Relaxed structures from a DFT study of interstitial Cu at the 30° Shockley partial in Ge (Fd-3m)

They can include metastable forms and reference structures, such as a clean host or a free molecule. Learned potentials proposed many of the starting structures, and made any amorphous part.

The defect in the dipole's cell (CuGe576, charge +1), relaxed in r2SCAN:
577
Lattice="21.4749 -19.7064 0.976 20.3655 19.7064 -0.8394 0 0 16.0607" pbc="T T T"
Ge 12.514 9.42 -0.337
Ge 28.77 10.258 -0.281
Ge 17.225 6.145 -0.163
Ge 26.492 6.967 -0.187
Ge 19.526 9.417 -0.15
Ge 26.472 9.416 -0.198
Ge 14.854 10.231 -0.217
Ge 14.882 12.701 -0.194
Ge 21.941 2.862 -0.05
Ge 17.279 3.687 -0.093
Ge 24.243 3.689 -0.076
Ge 24.187 6.142 -0.134
Ge 19.547 6.959 -0.134
Ge 21.846 10.235 -0.146
Ge 21.854 12.693 -0.117
Ge 17.222 13.51 -0.126
Ge 24.168 13.515 -0.144
Ge 24.205 15.972 -0.078
Ge 17.286 15.97 -0.045
Ge 19.624 16.806 -0.025
Ge 19.745 -0.415 0.089
Ge 15.2 0.406 0.073
Ge 22.044 0.407 0.068
Ge 12.935 -0.427 0.152
Ge 12.97 -2.897 0.285
Ge 26.887 -2.866 0.273
Ge 29.323 -6.955 0.428
Ge 10.747 -6.298 0.458
Ge 31.659 -6.106 0.532
Ge 10.74 -3.892 0.457
Ge 31.661 -3.613 0.474
Ge 8.41 -7.018 0.583
Ge 6.141 -2.893 0.7
Ge 34.034 -2.861 0.87
Ge 6.202 -0.408 0.874
Ge 3.945 0.43 0.972
Ge 41.306 -0.429 1.107
Ge 39.027 0.423 1.173
Ge 4.234 2.887 1.2
Ge 34.182 -0.402 1.296
Ge 6.603 3.688 1.28
Ge 6.648 6.155 1.367
Ge 34.558 3.787 1.49
Ge 34.583 6.225 1.533
Ge 8.997 6.938 1.58
Ge 11.346 10.263 1.642
Ge 32.256 3.011 1.723
Ge 13.713 6.136 1.747
Ge 29.955 7.018 1.674
Ge 29.943 9.457 1.695
Ge 9.599 -0.651 1.791
Ge 11.435 2.811 1.752
Ge 13.755 3.671 1.832
Ge 27.665 6.161 1.809
Ge 16.041 6.958 1.828
Ge 16.03 9.422 1.806
Ge 25.313 10.23 1.819
Ge 25.314 12.68 1.843
Ge 18.459 2.864 1.939
Ge 25.415 2.868 1.932
Ge 20.771 3.682 1.945
Ge 27.706 3.708 1.87
Ge 20.713 6.138 1.884
Ge 23.025 6.957 1.874
Ge 23.003 9.411 1.859
Ge 18.359 10.235 1.855
Ge 18.377 12.696 1.886
Ge 20.703 13.517 1.901
Ge 30.058 -0.4 2.045
Ge 25.548 0.413 2.03
Ge 20.755 15.975 1.975
Ge 23.077 16.807 1.954
Ge 16.287 -0.417 2.135
Ge 23.249 -0.417 2.067
Ge 11.748 0.385 2.133
Ge 18.587 0.41 2.094
Ge 18.773 -16.809 2.187
Ge 21.095 -15.981 2.168
Ge 21.141 -13.522 2.244
Ge 21.067 -3.688 2.21
Ge 16.422 -2.873 2.225
Ge 23.38 -2.871 2.217
Ge 16.527 -12.677 2.302
Ge 23.468 -12.705 2.262
Ge 16.526 -10.228 2.329
Ge 23.481 -10.244 2.295
Ge 18.838 -9.413 2.29
Ge 25.81 -9.432 2.344
Ge 18.813 -6.96 2.278
Ge 25.796 -6.969 2.324
Ge 14.173 -6.16 2.345
Ge 21.126 -6.143 2.268
Ge 14.129 -3.706 2.29
Ge 28.079 -3.684 2.325
Ge 28.124 -6.15 2.407
Ge 9.581 -3.007 2.431
Ge 30.4 -2.826 2.404
Ge 32.193 0.658 2.378
Ge 30.491 -10.282 2.511
Ge 11.895 -9.452 2.454
Ge 11.881 -7.014 2.478
Ge 32.84 -6.958 2.575
Ge 7.255 -6.215 2.61
Ge 7.277 -3.776 2.653
Ge 35.189 -6.174 2.777
Ge 7.577 0.376 2.799
Ge 35.24 -3.707 2.865
Ge 37.603 -2.899 2.939
Ge 2.834 -0.427 2.975
Ge 0.552 0.419 3.034
Ge 37.864 -0.435 3.145
Ge 35.61 0.44 3.225
Ge 7.801 2.824 3.27
Ge 35.697 2.916 3.441
Ge 10.176 6.08 3.624
Ge 33.427 7.022 3.564
Ge 10.173 3.584 3.685
Ge 31.094 3.894 3.7
Ge 31.091 6.301 3.694
Ge 12.511 6.936 3.726
Ge 12.515 9.42 3.68
Ge 28.788 10.241 3.734
Ge 26.503 6.972 3.826
Ge 26.478 9.423 3.816
Ge 14.852 10.238 3.8
Ge 14.874 12.71 3.826
Ge 14.95 2.855 3.885
Ge 28.867 2.895 3.874
Ge 17.273 3.68 3.925
Ge 24.252 3.686 3.937
Ge 17.219 6.139 3.854
Ge 24.199 6.142 3.879
Ge 19.541 6.956 3.883
Ge 19.526 9.415 3.865
Ge 21.846 10.235 3.869
Ge 21.861 12.694 3.896
Ge 17.213 13.518 3.893
Ge 24.179 13.515 3.869
Ge 24.226 15.974 3.932
Ge 28.894 0.425 4.029
Ge 21.95 2.863 3.964
Ge 17.268 15.98 3.973
Ge 19.604 16.808 3.995
Ge 19.794 -0.412 4.092
Ge 26.632 -0.415 4.092
Ge 15.075 0.403 4.122
Ge 22.092 0.409 4.071
Ge 22.223 -16.815 4.167
Ge 17.641 -15.969 4.218
Ge 24.563 -15.985 4.192
Ge 17.594 -3.691 4.232
Ge 24.557 -3.696 4.249
Ge 19.897 -2.867 4.206
Ge 12.767 -0.453 4.231
Ge 17.673 -13.513 4.288
Ge 24.621 -13.524 4.273
Ge 19.989 -12.696 4.261
Ge 26.96 -12.714 4.34
Ge 19.994 -10.238 4.294
Ge 15.368 -9.415 4.347
Ge 22.314 -9.424 4.299
Ge 15.346 -6.965 4.34
Ge 22.291 -6.966 4.285
Ge 24.613 -6.154 4.315
Ge 17.651 -6.145 4.287
Ge 12.971 -2.9 4.307
Ge 26.872 -2.864 4.292
Ge 13.068 -10.254 4.429
Ge 26.985 -10.245 4.366
Ge 29.331 -6.951 4.441
Ge 29.325 -9.434 4.489
Ge 10.699 -6.168 4.482
Ge 31.67 -6.098 4.54
Ge 10.683 -3.705 4.489
Ge 31.681 -3.603 4.477
Ge 8.407 -7.017 4.6
Ge 6.185 -2.924 4.706
Ge 6.401 -0.458 4.821
Ge 34.072 -2.862 4.864
Ge 4.1 0.409 4.937
Ge 32.297 0.638 4.96
Ge 34.44 -0.425 5.212
Ge 41.213 -0.424 5.155
Ge 38.922 0.421 5.223
Ge 4.256 2.878 5.203
Ge 6.617 3.68 5.275
Ge 6.657 6.15 5.371
Ge 34.581 3.79 5.476
Ge 34.592 6.227 5.544
Ge 32.29 2.996 5.607
Ge 9.003 6.938 5.59
Ge 29.95 7.024 5.74
Ge 29.943 9.461 5.738
Ge 11.345 10.269 5.657
Ge 11.404 2.793 5.782
Ge 13.701 6.124 5.767
Ge 27.659 6.164 5.832
Ge 16.034 6.949 5.844
Ge 16.028 9.415 5.818
Ge 25.312 10.226 5.836
Ge 13.738 3.653 5.853
Ge 27.701 3.71 5.876
Ge 20.716 6.138 5.897
Ge 23.028 6.956 5.885
Ge 23.002 9.41 5.872
Ge 18.358 10.232 5.867
Ge 18.38 12.694 5.894
Ge 25.308 12.675 5.865
Ge 20.706 13.517 5.911
Ge 30.256 -0.37 5.954
Ge 18.464 2.865 5.952
Ge 25.411 2.869 5.957
Ge 20.775 3.683 5.959
Ge 20.761 15.976 5.979
Ge 23.086 16.809 5.959
Ge 16.326 -0.418 6.101
Ge 23.221 -0.418 6.117
Ge 18.617 0.411 6.077
Ge 25.51 0.414 6.095
Ge 18.753 -16.813 6.21
Ge 21.08 -15.981 6.189
Ge 21.064 -3.689 6.228
Ge 16.427 -2.874 6.232
Ge 23.375 -2.872 6.235
Ge 21.134 -13.522 6.262
Ge 16.533 -12.675 6.311
Ge 23.461 -12.7 6.28
Ge 16.528 -10.226 6.344
Ge 23.48 -10.239 6.31
Ge 18.839 -9.413 6.307
Ge 18.811 -6.959 6.298
Ge 25.803 -6.961 6.338
Ge 21.124 -6.145 6.287
Ge 14.135 -3.709 6.311
Ge 28.098 -3.666 6.334
Ge 11.574 0.358 6.255
Ge 11.896 -9.456 6.441
Ge 25.812 -9.426 6.361
Ge 11.886 -7.02 6.441
Ge 14.179 -6.162 6.353
Ge 28.136 -6.137 6.417
Ge 30.432 -2.808 6.405
Ge 30.493 -10.282 6.525
Ge 32.836 -6.951 6.591
Ge 7.247 -6.221 6.632
Ge 9.549 -2.997 6.581
Ge 7.254 -3.784 6.702
Ge 35.181 -6.162 6.802
Ge 35.226 -3.691 6.891
Ge 2.893 -0.422 6.925
Ge 7.391 0.415 6.923
Ge 37.586 -2.888 6.966
Ge 0.604 0.42 6.994
Ge 37.748 -0.419 7.224
Ge 9.528 -0.645 7.255
Ge 35.453 0.461 7.312
Ge 7.765 2.847 7.303
Ge 35.661 2.925 7.463
Ge 10.167 6.085 7.643
Ge 33.432 7.024 7.575
Ge 10.154 3.591 7.707
Ge 31.148 3.712 7.694
Ge 31.14 6.175 7.699
Ge 12.505 6.938 7.742
Ge 12.514 9.421 7.692
Ge 28.771 10.258 7.75
Ge 26.493 6.965 7.845
Ge 26.472 9.415 7.833
Ge 14.854 10.232 7.812
Ge 14.882 12.702 7.832
Ge 14.965 2.855 7.896
Ge 28.864 2.899 7.884
Ge 17.28 3.688 7.937
Ge 17.225 6.145 7.867
Ge 24.188 6.142 7.897
Ge 19.547 6.959 7.896
Ge 19.526 9.418 7.879
Ge 21.846 10.235 7.884
Ge 21.853 12.694 7.913
Ge 17.221 13.516 7.902
Ge 24.168 13.515 7.886
Ge 29.063 0.453 7.974
Ge 21.943 2.861 7.982
Ge 24.245 3.688 7.956
Ge 17.283 15.978 7.977
Ge 24.204 15.972 7.951
Ge 19.622 16.809 8.003
Ge 19.749 -0.414 8.122
Ge 26.759 -0.413 8.074
Ge 15.199 0.406 8.104
Ge 22.049 0.406 8.104
Ge 22.235 -16.815 8.173
Ge 17.619 -15.974 8.239
Ge 24.574 -15.988 8.195
Ge 17.586 -3.689 8.25
Ge 19.89 -2.869 8.224
Ge 12.934 -0.427 8.183
Ge 17.664 -13.515 8.306
Ge 24.626 -13.526 8.279
Ge 19.983 -12.698 8.279
Ge 26.967 -12.723 8.349
Ge 19.995 -10.239 8.31
Ge 22.316 -9.422 8.315
Ge 22.298 -6.963 8.3
Ge 17.641 -6.144 8.304
Ge 24.621 -6.148 8.329
Ge 24.565 -3.689 8.261
Ge 12.97 -2.897 8.316
Ge 26.888 -2.866 8.303
Ge 26.986 -10.251 8.379
Ge 13.051 -10.235 8.445
Ge 15.362 -9.421 8.363
Ge 15.334 -6.971 8.358
Ge 29.324 -9.435 8.502
Ge 29.326 -6.951 8.457
Ge 10.747 -6.298 8.488
Ge 10.74 -3.892 8.488
Ge 31.665 -3.599 8.497
Ge 8.41 -7.018 8.614
Ge 31.662 -6.096 8.558
Ge 6.141 -2.893 8.729
Ge 34.039 -2.846 8.896
Ge 6.199 -0.408 8.903
Ge 3.941 0.43 9
Ge 41.297 -0.426 9.131
Ge 39.015 0.423 9.187
Ge 4.232 2.887 9.229
Ge 34.267 -0.394 9.326
Ge 6.602 3.688 9.31
Ge 6.647 6.155 9.397
Ge 34.566 3.785 9.513
Ge 34.586 6.223 9.562
Ge 8.997 6.939 9.61
Ge 29.956 7.018 9.703
Ge 29.944 9.457 9.726
Ge 11.346 10.266 9.671
Ge 9.597 -0.651 9.821
Ge 11.435 2.811 9.782
Ge 32.263 3.018 9.754
Ge 13.712 6.137 9.777
Ge 27.667 6.16 9.841
Ge 16.03 9.422 9.835
Ge 25.313 10.23 9.849
Ge 13.755 3.671 9.862
Ge 27.709 3.705 9.901
Ge 20.713 6.139 9.914
Ge 16.041 6.958 9.858
Ge 23.025 6.958 9.904
Ge 23.002 9.412 9.889
Ge 18.359 10.236 9.883
Ge 18.377 12.697 9.912
Ge 25.313 12.68 9.873
Ge 20.702 13.518 9.93
Ge 18.459 2.864 9.97
Ge 25.418 2.868 9.965
Ge 20.771 3.683 9.976
Ge 20.754 15.976 10.003
Ge 23.076 16.808 9.984
Ge 23.26 -0.416 10.102
Ge 30.074 -0.407 10.081
Ge 18.586 0.41 10.124
Ge 25.564 0.413 10.067
Ge 18.769 -16.811 10.214
Ge 21.091 -15.981 10.196
Ge 21.069 -3.687 10.241
Ge 23.382 -2.871 10.248
Ge 16.286 -0.417 10.165
Ge 11.747 0.385 10.163
Ge 21.14 -13.522 10.273
Ge 16.529 -12.678 10.331
Ge 23.467 -12.706 10.291
Ge 23.481 -10.244 10.325
Ge 18.839 -9.413 10.32
Ge 18.814 -6.959 10.308
Ge 21.127 -6.143 10.299
Ge 14.129 -3.706 10.321
Ge 16.422 -2.872 10.255
Ge 32.235 0.636 10.293
Ge 16.527 -10.228 10.359
Ge 25.81 -9.432 10.374
Ge 25.796 -6.969 10.354
Ge 14.173 -6.16 10.375
Ge 28.126 -6.15 10.436
Ge 28.08 -3.685 10.355
Ge 30.403 -2.833 10.434
Ge 30.492 -10.281 10.541
Ge 11.896 -9.453 10.485
Ge 11.882 -7.014 10.508
Ge 9.581 -3.007 10.461
Ge 32.842 -6.954 10.601
Ge 7.254 -6.214 10.64
Ge 7.276 -3.776 10.683
Ge 35.192 -6.175 10.804
Ge 7.574 0.377 10.828
Ge 35.244 -3.709 10.881
Ge 37.608 -2.896 10.968
Ge 2.831 -0.426 11.003
Ge 0.547 0.42 11.06
Ge 37.894 -0.435 11.183
Ge 35.648 0.442 11.232
Ge 7.801 2.824 11.3
Ge 35.706 2.918 11.468
Ge 33.431 7.023 11.592
Ge 10.172 3.584 11.715
Ge 31.097 3.895 11.73
Ge 10.176 6.08 11.654
Ge 31.095 6.303 11.722
Ge 12.515 9.421 11.709
Ge 12.511 6.936 11.756
Ge 26.477 9.423 11.846
Ge 14.852 10.237 11.83
Ge 28.787 10.242 11.764
Ge 14.95 2.855 11.915
Ge 28.872 2.897 11.909
Ge 17.218 6.14 11.884
Ge 24.198 6.142 11.909
Ge 19.541 6.957 11.913
Ge 26.503 6.973 11.855
Ge 19.525 9.416 11.894
Ge 21.845 10.236 11.899
Ge 14.874 12.709 11.855
Ge 21.86 12.695 11.926
Ge 17.215 13.513 11.923
Ge 24.178 13.516 11.898
Ge 21.949 2.864 11.994
Ge 17.272 3.68 11.955
Ge 24.251 3.687 11.968
Ge 17.272 15.974 11.998
Ge 24.226 15.974 11.962
Ge 19.608 16.807 12.026
Ge 19.794 -0.412 12.121
Ge 26.658 -0.413 12.133
Ge 22.092 0.41 12.101
Ge 28.932 0.428 12.078
Ge 22.223 -16.815 12.195
Ge 17.647 -15.967 12.247
Ge 24.562 -15.985 12.221
Ge 19.897 -2.867 12.236
Ge 15.074 0.403 12.152
Ge 17.676 -13.511 12.318
Ge 24.62 -13.524 12.302
Ge 19.992 -12.694 12.291
Ge 19.996 -10.236 12.324
Ge 22.316 -9.422 12.329
Ge 22.293 -6.964 12.316
Ge 24.616 -6.152 12.346
Ge 17.652 -6.144 12.317
Ge 17.594 -3.691 12.263
Ge 24.561 -3.694 12.28
Ge 12.971 -2.9 12.337
Ge 26.877 -2.864 12.324
Ge 12.766 -0.453 12.261
Ge 26.96 -12.715 12.37
Ge 26.985 -10.245 12.396
Ge 15.369 -9.414 12.377
Ge 15.346 -6.965 12.37
Ge 13.07 -10.253 12.46
Ge 29.325 -9.435 12.519
Ge 29.332 -6.951 12.471
Ge 10.699 -6.168 12.512
Ge 10.682 -3.705 12.52
Ge 31.68 -3.607 12.508
Ge 8.406 -7.017 12.63
Ge 31.672 -6.102 12.57
Ge 6.185 -2.924 12.736
Ge 34.077 -2.883 12.888
Ge 6.399 -0.457 12.851
Ge 32.321 0.66 12.903
Ge 4.098 0.409 12.966
Ge 34.516 -0.455 13.21
Ge 41.228 -0.427 13.193
Ge 4.256 2.878 13.233
Ge 38.941 0.424 13.256
Ge 6.617 3.679 13.305
Ge 6.657 6.149 13.402
Ge 34.594 3.797 13.502
Ge 32.302 3.01 13.643
Ge 34.596 6.233 13.575
Ge 9.002 6.937 13.62
Ge 11.345 10.266 13.687
Ge 11.404 2.793 13.813
Ge 13.701 6.124 13.797
Ge 29.95 7.023 13.769
Ge 16.028 9.415 13.848
Ge 29.943 9.46 13.768
Ge 13.737 3.653 13.883
Ge 27.699 3.711 13.908
Ge 20.715 6.139 13.926
Ge 27.659 6.165 13.861
Ge 16.033 6.949 13.874
Ge 23.027 6.957 13.915
Ge 23.001 9.41 13.902
Ge 18.358 10.23 13.898
Ge 25.312 10.227 13.865
Ge 18.381 12.692 13.925
Ge 25.308 12.676 13.895
Ge 20.707 13.515 13.942
Ge 30.312 -0.37 14.038
Ge 18.463 2.865 13.982
Ge 25.41 2.869 13.986
Ge 20.773 3.684 13.988
Ge 20.763 15.974 14.011
Ge 23.087 16.809 13.99
Ge 16.325 -0.418 14.13
Ge 23.221 -0.418 14.143
Ge 18.615 0.411 14.105
Ge 25.509 0.414 14.122
Ge 18.76 -16.809 14.239
Ge 21.086 -15.98 14.219
Ge 21.136 -13.52 14.293
Ge 16.538 -12.672 14.341
Ge 23.463 -12.7 14.31
Ge 23.482 -10.238 14.341
Ge 18.841 -9.411 14.337
Ge 18.812 -6.958 14.328
Ge 21.124 -6.144 14.317
Ge 14.135 -3.709 14.341
Ge 21.064 -3.688 14.258
Ge 16.427 -2.874 14.261
Ge 23.375 -2.871 14.265
Ge 11.574 0.358 14.286
Ge 16.529 -10.223 14.374
Ge 25.813 -9.425 14.391
Ge 25.805 -6.959 14.369
Ge 14.179 -6.162 14.383
Ge 28.138 -6.137 14.448
Ge 28.101 -3.665 14.367
Ge 30.441 -2.818 14.445
Ge 11.896 -9.456 14.471
Ge 11.886 -7.02 14.471
Ge 30.493 -10.283 14.556
Ge 32.834 -6.955 14.624
Ge 9.548 -2.996 14.611
Ge 7.247 -6.22 14.662
Ge 7.254 -3.784 14.732
Ge 35.181 -6.17 14.833
Ge 35.223 -3.699 14.924
Ge 37.588 -2.916 14.998
Ge 2.898 -0.423 14.959
Ge 0.613 0.42 15.031
Ge 7.391 0.414 14.954
Cu 33.085 0.23 15.213
Ge 9.529 -0.645 15.286
Ge 37.804 -0.457 15.266
Ge 35.536 0.492 15.333
Ge 7.765 2.847 15.333
Ge 35.678 2.959 15.499
Ge 33.43 7.025 15.606
Ge 10.154 3.591 15.737
Ge 31.148 3.712 15.73
Ge 10.167 6.084 15.674
Ge 31.138 6.176 15.729
Ge 12.505 6.937 15.773
Ge 14.965 2.855 15.927
Ge 28.862 2.901 15.913
Ge 29.05 0.455 16.018
Ge 26.749 -0.415 16.1
Ge 22.238 -16.815 16.205
Ge 24.576 -15.988 16.226
Ge 17.639 -15.961 16.27
Ge 17.669 -13.505 16.338
Ge 24.627 -13.526 16.31
Ge 19.989 -12.693 16.31
Ge 19.997 -10.235 16.34
Ge 22.317 -9.42 16.345
Ge 22.298 -6.962 16.33
Ge 17.64 -6.144 16.334
Ge 17.586 -3.689 16.28
Ge 24.564 -3.689 16.291
Ge 19.889 -2.869 16.253
Ge 26.967 -12.723 16.38
Ge 26.986 -10.252 16.409
Ge 15.362 -9.421 16.393
Ge 15.334 -6.97 16.388
Ge 24.621 -6.148 16.359
Ge 13.05 -10.234 16.475
Ge 29.323 -9.438 16.534
